Relaxed structures from a DFT study of these cases:
- an O vacancy with added 2 F near the interface of amorphous HfO2 on amorphous In2O3
- an O vacancy near the interface of amorphous HfO2 on amorphous In2O3

They can include metastable forms and reference structures, such as a clean host or a free molecule. Learned potentials proposed many of the starting structures, and made any amorphous part.

A periodic cell (F2Hf40In52O157), relaxed in HSE06:
251
Lattice="11 0 0 0 11 0 0 0 26.2338" pbc="T T T"
O 10.869 9.503 0.039
Hf 7.708 8.141 0.24
O 9.51 7.179 0.304
O 5.79 9.46 0.301
O 10.982 4.546 0.41
Hf 5.592 5.493 0.35
In 1.794 5.669 0.527
O 3.889 6.441 0.529
In 9.819 0.238 0.617
O 1.047 0.838 0.582
O 7.721 0.868 0.737
O 2.702 3.667 1.001
O 2.741 9.672 1.127
In 5.717 0.342 1.402
In 0.751 2.899 1.432
In 4.255 8.292 1.375
O 3.765 1.268 1.61
O 6.537 7.119 1.642
O 8.646 9.35 1.695
O 9.905 1.954 1.906
In 10.717 8.308 1.912
In 7.935 2.82 2.031
O 5.563 4.609 2.129
O 1.473 7.168 2.068
In 2.105 0.136 2.465
O 6.097 2.019 2.631
In 4.19 3.064 2.691
O 0.972 4.684 2.912
O 8.242 4.626 3.141
O 0.228 10.115 3.103
O 5.661 10.186 3.238
O 1.339 1.916 3.304
In 6.514 5.922 3.449
O 4.223 7.535 3.352
In 7.5 9.185 3.363
In 10.156 5.313 3.631
O 9.993 7.403 3.726
In 2.361 6.409 3.759
In 10.284 1.4 3.933
O 8.25 1.919 4.059
O 3.468 4.5 4.162
In 6.335 0.919 4.544
O 7.162 7.56 4.489
O 2.693 10.515 4.497
O 4.339 2 4.626
In 1.563 3.569 4.66
O 10.409 3.38 4.813
In 4.237 9.017 4.846
O 7.894 10.393 4.982
In 0.818 9.555 5.074
O 2.248 7.988 5.266
In 8.242 3.584 5.375
O 6.371 5.004 5.403
O 1.237 5.548 5.544
In 8.939 7.477 5.644
O 10.701 0.407 5.687
O 9.203 5.453 5.674
In 4.777 3.697 5.792
In 3.22 0.839 6.099
O 5.12 10.683 6.121
O 6.692 2.384 6.16
O 1.833 2.478 6.4
O 10.359 8.823 6.466
O 4.65 7.896 6.623
In 9.01 10.489 6.68
In 2.582 6.651 6.945
In 10.725 4.835 6.971
O 4.146 5.174 7.209
In 6 6.287 7.155
O 7.586 7.801 7.207
O 4.234 2.309 7.427
In 0.338 1.497 7.5
O 9.683 3.009 7.476
O 1.89 10.81 7.519
In 6.024 1.302 7.773
In 5.77 9.26 7.854
O 1.53 4.882 8.097
O 7.414 10.709 8.066
O 10.024 6.292 8.338
O 10.148 0.005 8.411
In 2.976 3.534 8.521
O 1.626 7.573 8.497
O 7.26 5.072 8.593
In 0.338 9.161 8.609
O 4.7 10.863 8.882
In 8.244 7.059 9.111
O 5.946 7.58 9.12
O 1.548 2.031 9.298
In 8.73 3.399 9.338
In 2.66 0.168 9.501
O 6.628 2.283 9.535
In 0.68 5.943 9.656
O 9.508 8.793 9.72
In 8.611 10.707 10.031
O 4.066 4.089 10.15
O 10.458 4.22 10.085
In 6.048 4.379 10.156
O 1.407 9.812 10.38
O 9.284 1.676 10.646
In 5.56 0.718 10.681
O 6.644 9.938 10.786
In 0.477 2.73 11.004
O 3.606 0.979 11.199
O 7.927 7.163 11.228
In 5.659 7.871 11.167
O 7.842 4.125 11.271
O 0.393 7.106 11.311
O 3.548 7.344 11.325
O 1.703 4.656 11.404
O 5.747 5.776 11.72
In 9.642 8.2 11.816
In 3.662 5.332 11.932
In 1.922 8.479 11.944
O 8.833 10.171 12.232
In 8.121 2.395 12.345
O 6.464 1.176 12.456
O 1.117 1.847 12.765
F 10.16 3.718 12.814
In 0.389 5.488 12.803
In 7.673 5.687 12.783
In 3.213 2.048 12.905
O 4.381 3.673 13.104
O 5.77 8.6 13.146
O 0.113 8.997 13.21
In 6.922 10.273 13.159
O 9.6 6.57 13.377
O 3.098 9.152 13.517
O 9.293 1.628 13.907
In 10.06 10.678 13.853
O 7.181 3.515 14.029
O 1.311 6.801 14.103
O 4.035 6.033 14.216
O 1.342 4.163 14.268
O 3.676 0.947 14.565
Hf 0.164 2.619 14.61
O 6.748 5.999 14.607
Hf 4.427 8.075 14.698
Hf 5.343 4.368 14.797
In 2.183 10.417 14.813
Hf 10.588 7.669 14.977
O 9.042 9.211 15.005
O 6.995 0.326 15.09
O 0.5 0.541 15.103
Hf 7.945 2.312 15.54
O 9.652 3.668 15.518
Hf 2.361 5.539 15.512
O 3.535 3.87 15.845
O 6.045 8.414 15.808
O 1.009 8.846 15.779
F 0.218 5.842 16.072
O 3.768 9.776 16.087
Hf 4.927 0.647 16.181
O 5.914 2.621 16.197
O 9.059 6.637 16.19
O 3.249 7.253 16.273
O 9.19 1.004 16.493
O 0.934 2.486 16.538
Hf 7.073 6.912 16.479
Hf 8.195 10.205 16.637
O 5.66 5.372 16.713
Hf 9.469 4.85 17.135
O 8.06 3.363 17.36
Hf 2.284 8.632 17.358
O 10.156 9.893 17.399
O 6.205 10.688 17.409
Hf 0.083 0.783 17.476
O 2.022 5.109 17.499
O 3.713 1.222 17.618
Hf 2.605 3.152 17.637
O 7.902 8.485 17.776
O 1.649 10.521 17.845
Hf 6.278 4.048 18.004
O 7.647 5.686 18.247
O 0.709 7.541 18.168
O 4.43 3.48 18.555
O 10.657 4.521 18.692
O 8.263 10.67 18.845
O 1.493 1.724 18.941
Hf 10.078 8.619 18.947
O 10.076 1.612 19.07
Hf 6.524 9.74 19.128
O 3.192 9.068 19.191
Hf 1.263 5.847 19.35
Hf 2.936 0.206 19.374
O 5.845 7.867 19.366
O 2.135 3.899 19.677
O 3.185 6.264 19.699
O 4.953 10.796 19.911
O 9.027 7.247 19.955
Hf 0.225 2.997 20.117
O 6.148 4.509 20.09
Hf 7.148 6.441 20.213
O 10.446 9.977 20.335
Hf 8.902 0.671 20.456
Hf 4.088 3.729 20.519
Hf 4.032 7.729 20.535
O 0.451 7.535 20.616
O 7.179 1.861 20.658
O 3.668 1.754 20.803
O 7.13 10.261 21.107
O 0.279 4.968 21.15
O 1.932 10.78 21.202
O 8.421 5.18 21.325
O 9.579 2.536 21.358
O 5.486 6.708 21.514
Hf 5.612 0.823 21.558
Hf 0.846 9.153 21.787
Hf 7.426 3.55 21.871
Hf 9.889 6.58 21.851
O 1.079 2.511 21.985
O 3.189 4.734 22.011
O 7.802 7.619 22.058
O 2.768 8.126 22.056
O 5.354 2.906 22.175
O 9.273 0.17 22.414
O 10.005 8.557 22.683
O 4.247 10.964 22.749
Hf 2.468 1.112 22.807
Hf 8.029 9.587 22.905
Hf 1.313 4.48 22.995
O 0.692 6.504 23.149
O 6.439 4.829 23.226
Hf 10.226 1.813 23.281
Hf 6.433 6.851 23.386
O 8.203 2.816 23.544
O 6.763 0.357 23.558
Hf 4.422 4.414 23.635
O 6.137 8.875 23.66
O 0.807 0.607 23.779
O 2.994 2.834 23.837
O 9.286 6.278 23.941
O 1.142 9.052 23.861
O 10.762 3.676 23.994
O 4.517 6.463 23.955
Hf 2.594 7.328 24.01
O 2.472 5.238 24.516
Hf 5.003 10.33 24.552
Hf 10.454 7.89 24.715
O 8.562 9.024 24.829
O 3.122 0.457 24.88
O 3.499 8.936 24.937
O 9.367 1.16 25.036
Hf 7.43 1.772 25.106
In 9.414 4.712 25.319
O 6.866 6.586 25.412
O 4.978 3.896 25.527
O 5.475 1.134 25.618
O 1.249 7.346 25.607
Hf 1.77 10.123 25.573
In 3.55 2.253 25.889
O 7.847 3.608 26.217

A periodic cell (Hf40In52O158), relaxed in r2SCAN:
250
Lattice="11 0 0 0 11 0 0 0 26.2338" pbc="T T T"
O 7.771 3.664 0.002
O 10.852 9.5 0.045
Hf 7.681 8.158 0.24
O 9.489 7.159 0.293
O 5.799 9.465 0.285
O 10.966 4.583 0.446
Hf 5.604 5.443 0.355
O 3.907 6.418 0.546
In 9.79 0.238 0.621
O 1.048 0.822 0.583
In 1.799 5.7 0.569
O 7.691 0.891 0.748
O 2.698 3.68 1.006
O 2.779 9.656 1.137
In 5.7 0.33 1.414
In 0.746 2.909 1.44
In 4.303 8.264 1.425
O 3.752 1.262 1.611
O 6.523 7.165 1.68
O 8.646 9.361 1.685
O 9.892 1.973 1.884
In 10.703 8.317 1.924
In 7.911 2.84 2.062
O 5.566 4.582 2.136
O 1.493 7.229 2.097
In 2.113 0.127 2.473
O 6.077 2.003 2.656
In 4.165 3.047 2.717
O 1.015 4.728 2.914
O 8.231 4.663 3.119
O 0.201 10.152 3.113
O 5.635 10.125 3.233
O 1.362 1.924 3.3
O 4.261 7.449 3.396
In 7.495 9.119 3.359
In 6.469 5.914 3.482
In 10.153 5.303 3.633
O 9.958 7.415 3.725
In 2.354 6.395 3.791
In 10.284 1.351 3.902
O 8.248 1.9 4.063
O 3.486 4.478 4.202
In 6.341 0.886 4.549
O 2.707 10.496 4.488
O 4.331 1.952 4.642
O 7.124 7.541 4.555
O 10.409 3.36 4.722
In 1.552 3.567 4.686
In 4.261 8.985 4.861
O 7.907 10.362 4.965
In 0.833 9.556 5.09
O 2.263 7.986 5.291
O 6.407 4.957 5.419
In 8.301 3.531 5.451
O 1.231 5.545 5.572
O 10.713 0.407 5.693
O 9.24 5.437 5.709
In 8.949 7.463 5.665
In 4.8 3.652 5.817
In 3.215 0.811 6.111
O 5.138 10.637 6.141
O 6.692 2.343 6.171
O 1.835 2.487 6.439
O 10.38 8.811 6.479
O 4.645 7.841 6.645
In 9.011 10.478 6.679
In 2.633 6.641 6.981
In 10.743 4.861 7.07
In 6.035 6.254 7.148
O 7.595 7.823 7.226
O 4.195 5.118 7.257
O 9.624 2.99 7.36
In 0.338 1.489 7.515
O 4.229 2.25 7.453
O 1.894 10.772 7.514
In 6.024 1.248 7.777
In 5.779 9.21 7.884
O 1.606 4.932 8.107
O 7.431 10.674 8.101
O 10.111 6.425 8.346
O 10.161 10.99 8.407
In 2.982 3.505 8.538
O 7.306 5.063 8.56
O 1.73 7.597 8.571
In 0.349 9.119 8.581
O 4.725 10.823 8.915
In 8.268 7.058 9.119
O 5.956 7.524 9.152
O 1.561 2.007 9.319
In 8.706 3.352 9.273
In 2.677 0.155 9.51
O 6.65 2.294 9.502
In 0.755 5.956 9.71
O 9.541 8.78 9.732
O 10.526 4.17 9.797
In 8.646 10.694 10.035
In 6.06 4.393 10.134
O 4.082 4.01 10.202
O 1.376 9.83 10.393
O 9.32 1.665 10.581
In 5.617 0.723 10.699
O 6.653 9.895 10.849
In 0.408 2.728 11.007
O 3.655 0.893 11.239
O 7.881 4.16 11.209
O 7.932 7.181 11.225
In 5.691 7.878 11.219
O 3.577 7.335 11.309
O 1.69 4.665 11.414
O 0.448 7.077 11.413
O 5.752 5.756 11.749
In 9.685 8.192 11.821
In 3.662 5.311 11.927
In 1.991 8.524 11.909
O 8.92 10.162 12.199
In 8.294 2.466 12.341
O 6.618 1.207 12.41
O 1.156 1.646 12.729
O 10.265 3.548 12.674
In 7.718 5.683 12.735
In 3.219 2.027 12.891
In 0.269 5.385 12.851
O 4.332 3.683 13.178
O 5.826 8.596 13.25
In 6.998 10.293 13.162
O 0.211 8.978 13.257
O 9.563 6.659 13.408
O 3.112 9.014 13.606
In 10.172 10.674 13.808
O 9.26 1.5 13.955
O 7.132 3.447 14.003
O 1.458 4.072 14.28
O 4.109 6.065 14.254
Hf 0.182 2.572 14.422
O 1.043 6.564 14.43
O 3.712 0.941 14.583
O 6.898 5.934 14.604
Hf 5.436 4.355 14.798
Hf 4.554 8.071 14.832
In 2.242 10.388 14.847
O 8.993 9.237 14.942
Hf 10.551 7.775 15.035
O 6.911 0.297 15.113
O 0.56 0.584 15.195
O 9.639 3.654 15.207
Hf 7.983 2.351 15.547
Hf 2.457 5.529 15.475
O 1.064 8.847 15.805
O 3.531 3.882 15.972
O 6.192 8.251 15.961
O 3.868 9.758 16.122
Hf 4.958 0.663 16.188
O 5.986 2.624 16.282
O 9.542 6.372 16.282
O 3.254 7.211 16.37
Hf 7.342 6.747 16.483
O 9.081 0.998 16.585
O 0.578 2.703 16.636
O 5.734 5.327 16.641
Hf 8.141 10.161 16.621
Hf 10.174 4.51 16.92
O 8.238 3.614 17.247
O 1.353 5.128 17.206
O 10.163 9.907 17.313
Hf 2.251 8.584 17.445
O 6.21 10.674 17.448
Hf 0.034 0.771 17.457
O 3.647 1.313 17.583
Hf 2.574 3.152 17.654
O 8.135 8.35 17.654
O 1.652 10.527 17.83
Hf 6.361 4.076 18.017
O 0.613 7.59 18.191
O 7.362 5.845 18.36
O 4.396 3.619 18.522
O 1.456 1.742 18.916
O 10.499 4.472 18.903
Hf 9.927 8.665 18.91
O 8.295 10.453 18.913
O 10.039 1.564 19.095
O 3.199 9.134 19.235
Hf 6.429 9.786 19.21
Hf 2.893 0.234 19.386
Hf 1.074 5.893 19.404
O 3.013 6.389 19.481
O 5.802 7.949 19.452
O 2.088 3.992 19.564
O 4.932 10.928 19.894
O 8.976 7.277 20.011
Hf 0.18 2.979 20.142
O 6.142 4.443 20.15
Hf 7.089 6.448 20.263
O 10.422 9.982 20.345
Hf 8.878 0.638 20.484
Hf 4.079 3.735 20.508
Hf 3.952 7.688 20.519
O 7.16 1.85 20.63
O 0.425 7.507 20.671
O 3.598 1.806 20.8
O 0.26 4.983 21.219
O 7.065 10.291 21.154
O 1.892 10.806 21.194
O 9.534 2.539 21.374
O 8.394 5.192 21.358
O 5.393 6.666 21.519
Hf 5.585 0.861 21.606
Hf 0.796 9.169 21.782
Hf 7.411 3.546 21.858
Hf 9.836 6.59 21.889
O 1.053 2.536 22
O 3.155 4.763 21.968
O 2.727 8.114 22.046
O 7.737 7.651 22.09
O 5.326 2.895 22.203
O 9.237 0.178 22.435
O 9.966 8.579 22.695
O 4.203 10.96 22.739
Hf 2.417 1.115 22.825
Hf 7.989 9.594 22.941
Hf 1.276 4.485 23.031
O 6.41 4.833 23.229
O 0.633 6.518 23.225
Hf 10.178 1.841 23.307
Hf 6.396 6.849 23.408
O 6.722 0.383 23.572
O 8.159 2.826 23.555
Hf 4.39 4.427 23.625
O 6.107 8.881 23.693
O 0.752 0.629 23.784
O 2.95 2.853 23.83
O 9.212 6.314 23.948
O 1.126 9.078 23.855
O 10.718 3.704 24.028
O 4.484 6.474 23.961
Hf 2.571 7.34 24.014
O 2.455 5.252 24.529
Hf 4.972 10.341 24.56
Hf 10.442 7.902 24.721
O 3.079 0.454 24.874
O 3.493 8.933 24.932
O 8.552 9.064 24.854
O 9.322 1.186 25.052
Hf 7.381 1.81 25.128
In 9.374 4.783 25.377
O 6.846 6.589 25.429
O 4.956 3.887 25.507
O 5.434 1.145 25.628
O 1.258 7.399 25.639
Hf 1.766 10.09 25.607
In 3.512 2.251 25.893
